Relaxed point defects in AsV3Ag4Hg4O16 (Pm)

Each is one defect in a periodic cell, named by the atoms that it adds and removes. Nearby atoms may have rearranged, and its site needn't be the most stable one. Unless it was free, the lattice is the bulk crystal's, which may come from another functional.

One O vacancy (Ag16As4Hg16O63V12, charge +2), loosely relaxed in r2SCAN:
111
Lattice="-10.1851 -7.1687 -0.0216 10.1851 -7.1687 0.0216 0.0038 -7.1687 10.8928" pbc="T T T"
Ag -3.466 -10.751 0.062
V 6.946 -7.24 0.207
V -3.234 -7.088 0.183
Ag -3.537 -3.58 0.301
O -1.517 -7.197 0.416
O 8.664 -7.137 0.437
O -3.936 -8.468 0.924
O 6.248 -5.859 0.947
O 6.457 -8.74 1.033
O -3.715 -5.588 1.014
O -1.371 -10.756 1.265
O -6.376 -10.754 1.543
O 3.757 -10.756 1.561
O 1.169 -12.913 1.847
O -9.075 -8.602 1.762
O 1.167 -8.598 1.846
O 1.106 -5.739 1.787
O -6.743 -7.234 2.246
O 3.438 -7.105 2.27
As 1.74 -14.365 2.536
As 1.736 -7.146 2.537
Ag 1.644 -3.585 2.644
Hg 4.923 -12.611 2.701
Hg -5.088 -12.521 2.749
Hg -5.085 -8.984 2.745
Hg 4.921 -8.898 2.7
Ag -1.578 -14.266 2.799
Ag 1.535 -10.755 2.762
Ag -1.581 -7.249 2.8
V -2.23 -3.592 2.763
V -1.788 -10.755 2.936
O -3.529 -10.753 3.175
O 8.785 -9.392 3.283
O -1.398 -4.954 3.278
O 6.372 -10.756 3.409
O -1.168 -12.178 3.699
O -1.165 -9.334 3.7
O 6.372 -7.193 3.931
O -3.812 -7.137 3.913
O 1.347 -14.424 4.19
O 1.343 -7.089 4.19
O -6.345 -12.151 4.537
O -6.34 -9.363 4.533
O 3.794 -12.18 4.566
O 3.796 -9.338 4.563
O -8.769 -10.752 4.989
O 1.479 -10.756 5.164
Hg -0.05 -16.151 5.303
Ag 3.592 -14.353 5.324
V -6.985 -10.754 5.299
V 3.227 -10.759 5.349
Ag 3.59 -7.165 5.321
Hg -0.05 -5.357 5.305
Hg -0.008 -12.592 5.521
Ag -3.508 -10.751 5.537
Hg -0.01 -8.918 5.523
V -3.328 -14.372 5.563
Ag 6.691 -10.749 5.646
V -3.332 -7.128 5.569
O -1.57 -14.481 5.77
O -1.573 -7.028 5.775
O -3.877 -12.933 6.333
O -3.885 -8.569 6.333
O 6.188 -12.913 6.364
O 6.185 -8.584 6.359
O 8.859 -10.752 6.613
O -1.426 -10.753 6.743
O -6.483 -10.753 6.943
O 3.753 -10.755 7
O 1.205 -15.778 7.228
O 1.206 -5.733 7.225
O 1.166 -12.949 7.343
O 1.167 -8.562 7.343
O 3.526 -14.359 7.704
O -6.658 -14.32 7.681
As 1.828 -14.397 7.979
As 1.829 -7.113 7.977
Ag 1.484 -17.924 8.115
Hg -5.081 -12.509 8.128
Hg -5.081 -8.998 8.13
Ag -1.603 -14.355 8.168
Hg 5.079 -12.531 8.189
Ag 1.638 -10.756 8.163
Hg 5.079 -8.976 8.186
Ag -1.604 -7.157 8.17
V -1.74 -17.921 8.288
V -1.791 -10.756 8.416
O 6.721 -10.75 8.607
O -3.512 -10.753 8.746
O -1.106 -19.341 9.031
O -1.102 -16.503 9.034
O -1.144 -12.193 9.14
O -1.143 -9.32 9.142
O 6.506 -14.419 9.445
O -3.676 -14.247 9.422
O -8.663 -14.244 9.638
O 1.523 -14.433 9.662
O -6.17 -16.51 10.019
O -6.145 -12.159 10.029
O 4.014 -12.173 10.042
O 4.039 -16.523 10.05
O 1.616 -17.926 10.495
O 1.635 -10.757 10.54
Ag -6.441 -14.325 10.736
Hg 0.221 -12.711 10.705
Hg 0.221 -8.797 10.705
V 3.341 -17.925 10.771
Ag 3.743 -14.359 10.761
V 3.373 -10.757 10.788
Hg 0.03 -19.687 10.881
Hg 0.034 -16.157 10.879

One O vacancy (Ag16As4Hg16O63V12, charge +1, atomic moments summing to 0.7 μB), loosely relaxed in r2SCAN:
111
Lattice="-10.1851 -7.1687 -0.0216 10.1851 -7.1687 0.0216 0.0038 -7.1687 10.8928" pbc="T T T"
Ag -3.49 -10.752 0.044
V 6.902 -7.188 0.186
V -3.287 -7.145 0.164
Ag -3.277 -3.583 0.265
O -1.558 -7.2 0.398
O 8.631 -7.135 0.42
O -3.949 -8.547 0.912
O 6.241 -5.786 0.936
O -3.835 -5.675 0.941
O 6.35 -8.657 0.962
O -1.368 -10.754 1.239
O -6.425 -10.754 1.538
O 3.713 -10.755 1.543
O 1.164 -12.921 1.84
O -9.046 -8.604 1.781
O 1.162 -8.589 1.838
O 1.139 -5.74 1.806
O -6.731 -7.213 2.255
O 3.454 -7.129 2.276
As 1.755 -14.355 2.546
As 1.756 -7.157 2.547
Hg 4.981 -12.573 2.686
Hg -5.1 -12.521 2.735
Ag 1.54 -10.754 2.736
Hg -5.098 -8.986 2.734
Hg 4.985 -8.936 2.684
Ag 1.58 -3.587 2.683
Ag -1.592 -14.274 2.778
Ag -1.596 -7.237 2.777
V -1.785 -10.752 2.911
V -2.016 -3.589 2.882
O -3.519 -10.752 3.167
O 6.488 -10.757 3.276
O 8.941 -9.345 3.443
O -1.243 -4.999 3.428
O -1.156 -12.174 3.667
O -1.153 -9.333 3.667
O -3.784 -7.171 3.929
O 6.401 -7.161 3.948
O 1.374 -14.396 4.202
O 1.374 -7.119 4.203
O -6.3 -12.162 4.543
O 3.852 -12.176 4.54
O -6.296 -9.354 4.541
O 3.856 -9.339 4.535
O -8.694 -10.753 5.035
O 1.515 -10.754 5.123
Ag 3.619 -14.344 5.335
V -6.934 -10.757 5.304
V 3.26 -10.755 5.314
Ag 3.619 -7.176 5.333
Hg -0.025 -16.129 5.358
Hg -0.023 -5.381 5.36
Hg -0.004 -12.58 5.49
Ag -3.534 -10.751 5.527
Hg -0.005 -8.928 5.492
V -3.328 -14.347 5.585
Ag 6.664 -10.753 5.588
V -3.329 -7.156 5.589
O -1.579 -14.411 5.817
O -1.581 -7.098 5.821
O -3.912 -12.918 6.359
O 6.202 -12.917 6.358
O -3.918 -8.584 6.36
O 6.202 -8.585 6.354
O 8.853 -10.754 6.617
O -1.418 -10.753 6.715
O -6.459 -10.753 6.958
O 3.76 -10.753 6.969
O 1.19 -15.762 7.247
O 1.194 -5.746 7.246
O 1.171 -12.925 7.313
O 1.174 -8.581 7.312
O -6.677 -14.334 7.696
O 3.505 -14.343 7.718
As 1.808 -14.366 7.987
As 1.812 -7.142 7.988
Ag 1.512 -17.922 8.122
Ag -1.608 -14.349 8.195
Hg -5.085 -12.515 8.164
Hg 5.077 -12.531 8.187
Ag 1.631 -10.753 8.154
Hg -5.086 -8.992 8.165
Hg 5.08 -8.976 8.184
Ag -1.61 -7.161 8.196
V -1.763 -17.924 8.279
V -1.783 -10.754 8.391
O 6.694 -10.753 8.586
O -3.498 -10.752 8.732
O -1.132 -19.341 9.027
O -1.131 -16.507 9.029
O -1.142 -12.193 9.12
O -1.14 -9.317 9.121
O 6.458 -14.358 9.417
O -3.726 -14.311 9.394
O -8.717 -14.291 9.638
O 1.468 -14.387 9.66
O -6.212 -16.512 10.007
O 3.963 -16.512 10.02
O -6.224 -12.169 9.999
O 3.971 -12.169 10.032
O 1.571 -17.925 10.501
O 1.594 -10.756 10.53
V 3.307 -17.924 10.759
Ag -6.496 -14.335 10.751
Ag 3.69 -14.349 10.773
Hg 0.136 -12.669 10.785
V 3.332 -10.754 10.783
Hg 0.137 -8.84 10.783
Hg 0.013 -19.7 10.878
Hg 0.014 -16.142 10.876

One Ag vacancy (Ag15As4Hg16O64V12, charge -1), loosely relaxed in r2SCAN:
111
Lattice="-10.1851 -7.1687 -0.0216 10.1851 -7.1687 0.0216 0.0038 -7.1687 10.8928" pbc="T T T"
Ag -3.522 -10.76 0.075
Hg -0.056 -8.942 0.079
V -3.328 -7.172 0.11
Hg -0.057 -5.403 0.075
Ag -3.517 -3.588 0.073
O -1.602 -7.169 0.153
V 6.852 -7.169 0.155
O 8.585 -7.168 0.392
O -3.91 -8.6 0.882
O 6.226 -8.592 0.906
O -3.909 -5.743 0.882
O 6.224 -5.749 0.909
O -1.333 -10.818 1.197
O -1.331 -3.526 1.194
O -6.449 -10.757 1.522
O 3.736 -10.762 1.545
O 1.203 -12.926 1.808
O -8.984 -8.594 1.788
O 1.228 -8.603 1.83
O 1.228 -5.748 1.829
O -6.675 -7.177 2.238
O 3.501 -7.175 2.298
As 1.815 -14.344 2.539
As 1.797 -7.174 2.566
Ag -1.639 -14.338 2.711
Hg -5.11 -12.525 2.719
Ag 1.569 -10.771 2.729
Hg -5.044 -8.964 2.718
Hg 5.079 -8.988 2.736
Hg -5.046 -5.382 2.72
Ag 1.567 -3.584 2.728
V -1.756 -10.828 2.88
V -1.756 -3.512 2.876
O -3.496 -10.767 3.151
O 6.69 -10.745 3.171
O -1.169 -12.286 3.614
O -1.031 -9.501 3.633
O 9.013 -9.222 3.632
O -1.028 -4.836 3.632
O -3.91 -7.167 3.981
O 6.419 -7.165 3.957
O 1.457 -14.344 4.201
O 1.455 -7.175 4.231
O -6.266 -12.17 4.543
O -6.228 -9.354 4.531
O 3.951 -12.167 4.556
O 3.926 -9.349 4.56
O 1.573 -10.779 5.091
O -8.612 -10.731 5.07
Ag 3.657 -14.346 5.343
V 3.303 -10.767 5.322
V -6.883 -10.748 5.302
Ag 3.666 -7.178 5.342
Hg -0.003 -16.096 5.432
Hg -0.002 -12.582 5.436
Hg 0.005 -8.909 5.417
Hg 0.005 -5.43 5.419
Ag 6.67 -10.759 5.522
Ag -3.513 -10.746 5.501
V -3.34 -14.335 5.608
V -3.35 -7.167 5.597
O -1.614 -7.167 5.796
O -1.617 -14.337 5.907
O -3.98 -12.908 6.339
O 6.248 -12.908 6.401
O -3.937 -8.595 6.378
O 6.202 -8.593 6.358
O -1.378 -10.761 6.649
O 8.807 -10.739 6.67
O 3.737 -10.759 6.995
O -6.448 -10.75 6.975
O 1.166 -15.759 7.262
O 1.171 -12.92 7.263
O 1.158 -8.59 7.253
O 1.159 -5.751 7.257
O -6.72 -14.341 7.698
O 3.468 -14.343 7.723
As 1.772 -14.341 8.002
As 1.773 -7.171 7.984
Ag 1.555 -17.918 8.162
Hg 5.069 -16.149 8.194
Hg -5.114 -12.524 8.172
Hg 5.068 -12.529 8.192
Ag 1.552 -10.758 8.161
Hg 5.07 -8.986 8.192
Ag -1.603 -7.169 8.175
V -1.784 -17.929 8.32
Ag -1.574 -14.34 8.272
V -1.783 -10.741 8.321
O -3.514 -10.753 8.611
O 6.671 -10.747 8.632
O -1.15 -19.37 9.038
O -1.146 -9.302 9.041
O -1.126 -16.527 9.072
O -1.129 -12.148 9.065
O -3.88 -14.339 9.357
O 6.423 -14.336 9.381
O -8.777 -14.342 9.622
O 1.403 -14.341 9.656
O 3.921 -16.508 10.014
O -6.288 -12.164 9.987
O 3.922 -12.181 10.013
O 3.898 -9.357 10.009
O 1.544 -17.902 10.533
O 1.545 -10.787 10.532
V 3.278 -17.918 10.777
Ag -6.549 -14.346 10.758
Ag 3.58 -14.345 10.804
V 3.278 -10.771 10.776
Hg 0.011 -19.74 10.872
Hg 0.011 -8.943 10.875

One Hg vacancy (Ag16As4Hg15O64V12, charge -2), loosely relaxed in r2SCAN:
111
Lattice="-10.1851 -7.1687 -0.0216 10.1851 -7.1687 0.0216 0.0038 -7.1687 10.8928" pbc="T T T"
Hg -0.018 -12.565 0.001
Hg -0.004 -5.396 0.036
Hg -0.009 -1.778 0
Ag -3.599 -10.743 0.055
V -3.288 -7.199 0.064
V 6.822 -7.183 0.172
Ag -3.708 -3.639 0.232
O -1.525 -7.212 0.339
O 8.549 -7.181 0.447
O -3.866 -5.79 0.72
O -3.947 -8.587 0.885
O 6.172 -8.614 0.886
O 6.19 -5.756 0.913
O -1.397 -10.754 1.163
O -1.326 -3.593 1.212
O -6.458 -10.754 1.524
O 3.576 -10.593 1.461
O 1.13 -12.921 1.823
O -9.061 -8.589 1.802
O 1.156 -8.593 1.871
O 1.215 -5.756 1.854
O -6.739 -7.167 2.272
O 3.496 -7.205 2.31
As 1.771 -14.34 2.543
As 1.8 -7.188 2.582
Hg 5.051 -9.136 2.727
Hg -5.091 -8.833 2.715
Ag -1.657 -7.136 2.689
Hg 5.07 -5.363 2.736
Ag 1.574 -3.572 2.713
Ag -1.587 -14.362 2.78
Ag 1.653 -10.8 2.783
V -1.813 -10.745 2.84
V -1.738 -3.588 2.892
O -3.542 -10.728 3.117
O 6.755 -10.697 3.155
O -1.189 -12.174 3.586
O -1.161 -9.338 3.572
O 9.12 -9.33 3.644
O -1.126 -5.038 3.635
O 6.455 -7.15 3.932
O -3.578 -7.359 3.996
O 1.376 -14.329 4.2
O 1.437 -7.172 4.246
O -6.233 -12.152 4.538
O -6.222 -9.311 4.56
O 3.918 -9.338 4.561
O 3.845 -12.113 4.726
O -8.593 -10.744 5.055
O 1.495 -10.711 5.133
Ag 3.782 -14.27 5.154
V -6.863 -10.735 5.299
Ag 3.679 -7.175 5.341
Hg 0.018 -16.095 5.45
Hg 0.004 -12.556 5.4
V 3.259 -10.717 5.397
Hg 0.002 -8.942 5.429
Hg 0.014 -5.409 5.441
Ag -3.525 -10.808 5.466
Ag 6.552 -10.837 5.464
V -3.317 -14.345 5.578
V -3.251 -7.259 5.651
O -1.581 -14.311 5.856
O -1.517 -7.229 5.958
O 6.249 -12.982 6.345
O -3.981 -12.942 6.345
O 6.259 -8.622 6.304
O -3.897 -8.677 6.414
O 8.782 -10.797 6.647
O -1.408 -10.766 6.671
O -6.436 -10.761 6.962
O 3.75 -10.667 7.079
O 1.175 -15.743 7.265
O 1.156 -12.906 7.264
O 1.191 -8.575 7.307
O 1.188 -5.748 7.268
O -6.684 -14.316 7.706
O 3.486 -14.312 7.652
As 1.805 -14.317 7.973
As 1.807 -7.156 8.018
Ag 1.559 -17.922 8.092
Hg 5.051 -12.519 8.127
Ag -1.551 -14.333 8.213
Hg -5.07 -12.544 8.208
Ag 1.548 -10.749 8.165
Hg -5.101 -8.973 8.166
Hg 5.088 -8.968 8.184
V -1.803 -17.944 8.296
V -1.792 -10.764 8.349
Ag -1.559 -7.173 8.294
O 6.653 -10.771 8.608
O -3.506 -10.778 8.663
O -1.162 -16.515 9
O -1.151 -19.354 9.065
O -1.132 -12.187 9.067
O -1.137 -9.334 9.079
O -3.757 -14.422 9.268
O 6.429 -14.321 9.392
O 1.445 -14.325 9.636
O -8.736 -14.298 9.656
O 3.862 -16.425 9.929
O -6.291 -16.471 10.028
O -6.272 -12.106 9.982
O 3.953 -12.135 9.995
O 1.491 -17.879 10.43
O 1.555 -10.779 10.528
V 3.23 -17.844 10.703
Ag -6.476 -14.261 10.837
Ag 3.607 -14.281 10.826
V 3.293 -10.739 10.775
Hg -0.001 -16.124 10.885

One Hg vacancy (Ag16As4Hg15O64V12, charge -1, atomic moments summing to 1 μB), loosely relaxed in r2SCAN:
111
Lattice="-10.1851 -7.1687 -0.0216 10.1851 -7.1687 0.0216 0.0038 -7.1687 10.8928" pbc="T T T"
Hg 0.006 -5.405 0.041
Ag -3.585 -10.759 0.056
V -3.275 -7.204 0.055
V 6.83 -7.195 0.171
Ag -3.737 -3.653 0.294
O -1.515 -7.22 0.359
O 8.554 -7.175 0.457
O -3.863 -5.79 0.703
O -3.943 -8.585 0.873
O 6.186 -8.641 0.873
O 6.179 -5.78 0.916
O -1.405 -10.754 1.173
O -1.354 -3.594 1.214
O -6.451 -10.741 1.541
O 3.595 -10.588 1.458
O 1.162 -12.895 1.805
O -9.042 -8.571 1.78
O 1.229 -5.76 1.849
O 1.167 -8.601 1.877
O -6.716 -7.151 2.274
O 3.511 -7.212 2.295
As 1.783 -14.323 2.522
As 1.813 -7.193 2.579
Hg 5.062 -9.103 2.748
Hg -5.091 -8.879 2.694
Ag -1.715 -7.142 2.71
Hg 5.076 -5.369 2.741
Ag 1.557 -3.566 2.708
Ag -1.593 -14.371 2.792
Ag 1.695 -10.793 2.777
V -1.812 -10.746 2.849
V -1.75 -3.585 2.895
O -3.542 -10.732 3.134
O 6.744 -10.674 3.177
O -1.182 -12.179 3.585
O -1.161 -9.333 3.579
O 9.139 -9.336 3.636
O -1.147 -5.047 3.628
O 6.431 -7.169 3.929
O -3.619 -7.352 4.011
O 1.407 -14.312 4.185
O 1.468 -7.169 4.246
O -6.217 -12.104 4.539
O 3.917 -9.365 4.587
O -6.237 -9.235 4.582
O 3.882 -12.148 4.778
Ag 3.753 -14.249 5.045
O -8.588 -10.734 5.049
O 1.508 -10.727 5.118
V -6.865 -10.7 5.299
Ag 3.693 -7.165 5.328
Hg 0.007 -16.095 5.449
Hg -0.026 -12.555 5.408
V 3.257 -10.733 5.424
Hg 0.01 -8.939 5.419
Hg 0.012 -5.41 5.424
Ag 6.555 -10.855 5.49
Ag -3.524 -10.818 5.488
V -3.333 -14.36 5.58
V -3.253 -7.262 5.662
O -1.6 -14.323 5.852
O -1.52 -7.23 5.953
O -4 -12.958 6.342
O 6.245 -8.636 6.306
O 6.247 -12.988 6.36
O -3.9 -8.68 6.422
O 8.771 -10.797 6.644
O -1.43 -10.782 6.687
O -6.455 -10.743 6.961
O 3.71 -10.663 7.105
O 1.177 -15.738 7.244
O 1.149 -12.893 7.241
O 1.19 -5.745 7.249
O 1.183 -8.575 7.293
O 3.489 -14.295 7.543
O -6.685 -14.319 7.698
As 1.814 -14.306 7.933
As 1.804 -7.155 8.003
Ag 1.534 -17.924 8.088
Hg 5.055 -12.526 8.143
Ag -1.533 -14.339 8.214
Hg -5.076 -12.545 8.216
Ag 1.5 -10.743 8.181
Hg -5.09 -8.971 8.171
Hg 5.084 -8.972 8.193
V -1.807 -17.944 8.296
Ag -1.537 -7.177 8.293
V -1.801 -10.781 8.369
O 6.647 -10.77 8.612
O -3.513 -10.802 8.701
O -1.155 -16.519 9
O -1.152 -19.355 9.062
O -1.12 -12.199 9.082
O -1.143 -9.344 9.083
O -3.742 -14.43 9.263
O 6.439 -14.324 9.392
O -8.738 -14.298 9.642
O 1.494 -14.315 9.601
O 3.875 -16.433 9.921
O -6.295 -16.447 10.048
O -6.285 -12.125 10.001
O 3.962 -12.116 10.005
O 1.495 -17.864 10.431
O 1.563 -10.773 10.548
V 3.233 -17.843 10.703
Ag -6.49 -14.273 10.815
Ag 3.617 -14.275 10.802
V 3.297 -10.727 10.79
Hg -0.019 -19.727 10.891
Hg 0.002 -16.118 10.887
Hg -0.015 -8.946 10.892

One V vacancy (Ag16As4Hg16O64V11, charge -5), relaxed in r2SCAN:
111
Lattice="-10.1851 -7.1687 -0.0216 10.1851 -7.1687 0.0216 0.0038 -7.1687 10.8928" pbc="T T T"
Ag -3.85 -10.752 0.027
V -3.293 -7.234 0.048
V 6.887 -7.101 0.078
Hg 0.071 -12.551 0.229
Hg 0.074 -8.958 0.229
Ag -3.332 -3.581 0.173
V 3.226 -3.59 0.183
O -1.575 -7.161 0.265
O 8.603 -7.175 0.296
O 6.238 -8.547 0.793
O -3.938 -5.786 0.763
O -1.555 -10.75 0.891
O -3.876 -8.575 0.891
O 6.305 -5.757 0.917
O 3.707 -10.752 1.409
O -1.23 -3.582 1.351
O 1.339 -12.875 1.945
O -6.547 -10.758 1.861
O 1.343 -8.637 1.946
O -9.484 -8.451 1.923
O 0.704 -5.892 1.943
O -6.879 -7.59 2.131
O 3.311 -6.76 2.164
Hg -5.091 -5.553 2.518
As 1.705 -14.405 2.618
V -1.963 -10.751 2.579
Hg 5.1 -8.791 2.558
As 1.705 -7.107 2.619
Ag -1.533 -14.421 2.71
Ag -1.525 -7.083 2.704
Ag 1.235 -3.588 2.671
Hg -5.182 -12.544 2.836
Hg -5.178 -8.954 2.83
O 6.647 -10.759 2.964
O -3.717 -10.748 2.999
V -1.841 -3.583 2.977
O -1.323 -12.16 3.26
Ag 2.363 -10.755 3.277
O -1.317 -9.345 3.263
O 8.834 -9.311 3.84
O -1.342 -5.02 3.816
O -3.611 -14.049 3.879
O -3.601 -7.44 3.87
O 3.932 -12.391 4.153
O 3.954 -9.144 4.179
O 1.419 -14.403 4.287
O 1.418 -7.112 4.289
O -6.265 -12.18 4.808
O -6.254 -9.34 4.8
O -8.67 -10.751 4.99
O 0.963 -10.752 5.028
Ag 5.341 -10.777 5.201
Ag -3.615 -10.739 5.326
Ag 3.662 -14.113 5.439
Hg -0.183 -12.466 5.425
V -6.965 -10.755 5.436
Hg -0.182 -9.031 5.425
Ag 3.664 -7.4 5.435
Hg 0.024 -16.081 5.477
V -3.225 -14.208 5.547
V -3.221 -7.268 5.539
Hg 0.03 -5.421 5.476
O -1.454 -14.156 5.875
O -1.453 -7.334 5.876
O -3.798 -15.661 6.138
O 6.389 -12.979 6.142
O -3.912 -12.859 6.398
O -3.914 -8.613 6.389
Ag 2.584 -10.759 6.462
O -1.73 -10.742 6.684
O -1.034 -17.92 6.802
O -6.618 -10.751 7.137
O 1.277 -15.694 7.269
O 1.277 -5.817 7.271
O 1.189 -12.847 7.4
O 4.464 -10.762 7.436
O 1.194 -8.664 7.394
O -6.654 -14.414 7.794
O 3.529 -14.263 7.814
As 1.819 -14.261 8.04
As 1.821 -7.251 8.039
Hg 5.007 -16.13 8.11
Hg -5.177 -12.54 8.095
Ag 1.439 -17.924 8.171
Ag -1.382 -14.414 8.236
Ag -1.384 -7.084 8.236
Hg -4.904 -16.174 8.293
Hg 5.289 -12.505 8.326
V -1.97 -10.745 8.363
V -1.488 -17.919 8.453
O 7.002 -10.747 8.716
O -3.672 -10.741 8.752
O -1.319 -12.197 9.046
O -1.313 -9.295 9.048
O -0.889 -19.384 9.174
O -0.885 -16.455 9.171
O -3.768 -14.517 9.254
O 6.419 -14.157 9.28
O 1.437 -14.357 9.711
O -8.749 -14.326 9.688
O -6.257 -12.209 9.941
O 3.928 -16.474 9.96
O -6.281 -16.546 10.334
O 3.893 -12.146 10.359
O 1.559 -17.925 10.488
V 3.291 -17.924 10.678
Hg 0.09 -12.565 10.708
Hg 0.087 -8.942 10.716
Ag 3.662 -14.389 10.785
Ag -6.521 -14.302 10.754
O 1.481 -10.755 10.845

One V vacancy (Ag16As4Hg16O64V11, charge -4, atomic moments summing to 0.9 μB), relaxed in r2SCAN:
111
Lattice="-10.1851 -7.1687 -0.0216 10.1851 -7.1687 0.0216 0.0038 -7.1687 10.8928" pbc="T T T"
V -3.228 -7.173 -0.005
Ag -3.853 -10.694 0.053
V 6.824 -7.06 0.141
V 3.2 -3.625 0.141
Ag -3.352 -3.453 0.14
Hg 0.043 -12.532 0.224
Hg 0.101 -8.944 0.202
O -1.509 -7.105 0.27
O 8.538 -7.116 0.35
O -3.881 -5.697 0.643
O -1.546 -10.722 0.894
O -3.855 -8.485 0.852
O 6.181 -8.49 0.906
O 6.235 -5.69 0.928
O -1.312 -3.608 1.344
O 3.73 -10.741 1.422
O -6.522 -10.826 1.804
O 1.344 -12.897 1.925
O -9.517 -8.47 1.917
O 0.959 -5.889 1.922
O 1.332 -8.685 1.957
O -6.896 -7.643 2.063
O 3.466 -7.036 2.302
Hg -5.083 -5.574 2.348
As 1.701 -14.433 2.584
V -1.961 -10.734 2.579
As 1.795 -7.186 2.644
Hg 5.187 -8.935 2.729
Ag -1.438 -7.1 2.699
Ag 1.281 -3.592 2.679
Ag -1.543 -14.426 2.756
Hg -5.174 -8.946 2.755
Hg -5.209 -12.521 2.881
O -3.716 -10.701 2.98
V -1.807 -3.641 3.002
O 6.684 -10.92 3.119
Ag 2.27 -10.833 3.22
O -1.346 -12.158 3.255
O -1.301 -9.339 3.278
O 8.836 -9.341 3.829
O -3.575 -7.388 3.842
O -1.152 -5.06 3.775
O -3.678 -14.057 3.873
O 3.952 -12.511 4.02
O 1.456 -14.432 4.259
O 1.492 -7.217 4.316
O 4.121 -9.57 4.374
O -6.171 -9.433 4.734
O -6.351 -12.267 4.813
O -8.663 -10.706 4.992
O 0.981 -10.718 5.058
Ag 5.231 -11.156 5.234
Ag -3.625 -10.617 5.318
Ag 3.638 -14.221 5.379
Hg -0.188 -12.417 5.423
V -6.956 -10.794 5.413
Hg -0.213 -8.996 5.425
Hg -0.001 -16.065 5.478
V -3.24 -14.123 5.54
V -3.245 -7.18 5.502
Hg 0.097 -5.425 5.51
Ag 3.495 -7.885 5.585
O -1.459 -14.107 5.83
O -1.497 -7.278 5.88
O 6.342 -12.854 6.075
O -3.84 -15.533 6.192
O -3.901 -12.744 6.359
O -3.973 -8.487 6.359
Ag 2.5 -10.702 6.629
O -1.733 -10.668 6.678
O -1.07 -17.894 6.795
O -6.611 -10.734 7.116
O 1.262 -15.63 7.25
O 1.276 -5.752 7.318
O 1.194 -12.786 7.413
O 4.494 -10.763 7.392
O 1.158 -8.593 7.384
O -6.678 -14.4 7.816
O 3.535 -14.226 7.751
As 1.831 -14.211 8.028
Hg 4.977 -16.105 8.097
Hg -5.184 -12.516 8.064
As 1.795 -7.201 8.076
Ag 1.451 -17.836 8.178
Ag -1.352 -14.371 8.206
Ag -1.449 -7.052 8.248
Hg -4.876 -16.154 8.277
V -1.504 -17.892 8.448
Hg 5.283 -12.488 8.39
V -1.984 -10.697 8.358
O -3.69 -10.678 8.723
O 6.984 -10.714 8.738
O -1.342 -12.148 9.037
O -1.32 -9.249 9.062
O -0.908 -19.361 9.159
O -0.875 -16.432 9.158
O -3.691 -14.484 9.208
O 6.365 -14.16 9.334
O -8.768 -14.302 9.72
O 1.462 -14.333 9.7
O -6.247 -12.21 9.935
O 3.915 -16.483 9.959
O -6.254 -16.604 10.283
O 3.769 -12.206 10.29
O 1.568 -17.94 10.5
V 3.299 -17.932 10.685
Ag -6.485 -14.336 10.694
Hg 0.11 -12.545 10.709
Hg 0.012 -8.922 10.748
Ag 3.641 -14.414 10.846
O 1.446 -10.729 10.863

One interstitial O atom (Ag16As4Hg16O65V12, charge -2), loosely relaxed in r2SCAN:
113
Lattice="-10.1851 -7.1687 -0.0216 10.1851 -7.1687 0.0216 0.0038 -7.1687 10.8928" pbc="T T T"
Ag -3.51 -10.751 0.034
Hg 0.014 -1.782 0.033
Ag -3.545 -3.588 0.075
V -3.31 -7.203 0.153
V 6.891 -7.161 0.219
O -1.57 -7.19 0.35
O 8.63 -7.157 0.581
O -3.898 -5.756 0.846
O 6.238 -8.591 0.94
O 6.236 -5.728 0.917
O -3.919 -8.605 0.959
O -1.359 -10.726 1.206
O -1.339 -3.561 1.204
O -6.481 -10.743 1.56
O 3.706 -10.977 1.682
O 1.202 -13 1.791
O 1.163 -8.663 1.821
O -8.894 -8.649 1.781
O 1.097 -5.811 1.77
O 3.443 -7.181 2.132
O -6.649 -7.176 2.29
As 1.768 -7.208 2.487
As 1.834 -14.385 2.567
Hg 4.985 -9.027 2.664
Ag -1.538 -7.085 2.682
Hg 5.004 -5.338 2.671
Ag 1.484 -3.655 2.724
Ag -1.414 -14.243 2.771
Hg 5.116 -12.54 2.8
Ag 1.457 -10.856 2.782
Hg -5.069 -8.993 2.787
V -1.738 -10.664 2.891
V -1.753 -3.59 2.883
O -3.465 -10.821 3.189
O 6.686 -10.723 3.177
O -1.229 -9.156 3.572
O -1.154 -5.042 3.583
O -0.87 -11.898 3.689
O 9.177 -9.447 3.707
O -3.745 -7.056 3.817
O 5.663 -7.159 4.136
O 1.409 -14.368 4.199
O 1.466 -7.175 4.163
O -6.287 -12.077 4.502
O 3.833 -9.426 4.481
O 3.866 -12.205 4.649
O -6.278 -9.281 4.571
O -1.876 -14.248 4.933
O -8.653 -10.774 5.066
O 1.499 -10.749 5.182
V -6.92 -10.715 5.31
V 3.252 -10.776 5.356
Hg 0.012 -8.909 5.392
Ag 3.572 -7.167 5.351
V -3.48 -14.301 5.487
Ag 3.552 -14.343 5.493
Ag -3.551 -10.748 5.527
Ag 6.671 -10.731 5.522
V -3.265 -7.105 5.491
Hg 0.041 -5.35 5.455
Hg -0.039 -16.019 5.607
Hg -0.018 -12.556 5.677
O -1.517 -7.084 5.769
O -3.846 -8.542 6.166
O 6.26 -12.907 6.334
O -3.706 -15.747 6.418
O -3.773 -12.874 6.471
O 8.825 -10.809 6.668
O -1.364 -10.601 6.692
O -6.395 -10.828 6.954
O 3.85 -10.635 6.984
O 1.758 -15.902 7.067
O -0.08 -14.2 7.136
O 2.039 -12.831 7.132
O 1.162 -8.595 7.283
O 1.214 -5.754 7.328
O -6.685 -14.385 7.687
As 1.657 -14.353 7.86
As 1.806 -7.195 8.019
Hg 4.886 -12.587 8.06
Hg -5.104 -12.518 8.141
Ag 1.575 -10.778 8.124
Ag -1.692 -7.155 8.089
Ag 1.648 -17.908 8.219
Hg 4.98 -16.122 8.16
O 3.589 -14.493 8.189
Hg 5.105 -9.007 8.158
V -1.82 -18.015 8.313
Ag -1.927 -14.35 8.252
V -1.884 -10.558 8.332
O -3.649 -10.484 8.545
O 6.628 -10.838 8.597
O -1.196 -19.443 9.053
O -1.134 -16.642 9.071
O -1.344 -11.972 9.117
O -1.195 -9.183 9.106
O -3.813 -14.424 9.379
O 6.549 -14.328 9.448
O 1.247 -14.353 9.533
O -8.721 -14.38 9.662
O -6.25 -16.503 10.018
O -6.212 -12.236 9.98
O 3.955 -12.117 10.058
O 3.917 -16.637 10.291
O 1.541 -10.768 10.494
O 1.551 -18.032 10.566
Ag 3.494 -14.358 10.657
Hg 0.01 -12.586 10.748
Hg 0.038 -16.146 10.845
Ag -6.523 -14.37 10.812
V 3.282 -10.736 10.795
Hg 0.005 -19.776 10.861
V 3.285 -18.069 10.885
